Relaxed structures from a DFT study of a free-standing 2.95 nm thick (110) film of RhAl (Pm-3m); 14 atomic layers

They can include metastable forms, forms that only their symmetry keeps from distorting, and reference structures, such as a clean host or a free molecule. Many lattices were held, and may come from another functional.

A film (14 Al and 14 Rh atoms), relaxed in PBEsol:
28
Lattice="2.9774 0 0 0 4.2107 0 0 0 42.4" pbc="T T F"
Al 1.489 0 7.428
Rh 0 2.105 7.618
Al 1.489 2.105 9.595
Rh 0 0 9.672
Al 1.489 0 11.715
Rh 0 2.105 11.743
Rh 0 0 13.841
Al 1.489 2.105 13.82
Al 1.489 0 15.934
Rh 0 2.105 15.936
Rh 0 0 18.041
Al 1.489 2.105 18.039
Al 1.489 0 20.146
Rh 0 2.105 20.147
Rh 0 0 22.253
Al 1.489 2.105 22.254
Al 1.489 0 24.361
Rh 0 2.105 24.359
Rh 0 0 26.464
Al 1.489 2.105 26.466
Al 1.489 0 28.58
Rh 0 2.105 28.559
Rh 0 0 30.657
Al 1.489 2.105 30.685
Rh 0 2.105 32.728
Al 1.489 0 32.805
Rh 0 0 34.782
Al 1.489 2.105 34.972

A film (14 Al and 14 Rh atoms), relaxed in r2SCAN:
28
Lattice="2.9774 0 0 0 4.2107 0 0 0 42.4" pbc="T T F"
Al 1.489 0 7.432
Rh 0 2.105 7.609
Al 1.489 2.105 9.589
Rh 0 0 9.67
Al 1.489 0 11.715
Rh 0 2.105 11.744
Rh 0 0 13.843
Al 1.489 2.105 13.824
Al 1.489 0 15.934
Rh 0 2.105 15.939
Rh 0 0 18.041
Al 1.489 2.105 18.04
Al 1.489 0 20.146
Rh 0 2.105 20.147
Rh 0 0 22.253
Al 1.489 2.105 22.254
Al 1.489 0 24.36
Rh 0 2.105 24.359
Rh 0 0 26.461
Al 1.489 2.105 26.466
Al 1.489 0 28.576
Rh 0 2.105 28.557
Rh 0 0 30.656
Al 1.489 2.105 30.685
Rh 0 2.105 32.73
Al 1.489 0 32.811
Rh 0 0 34.791
Al 1.489 2.105 34.968
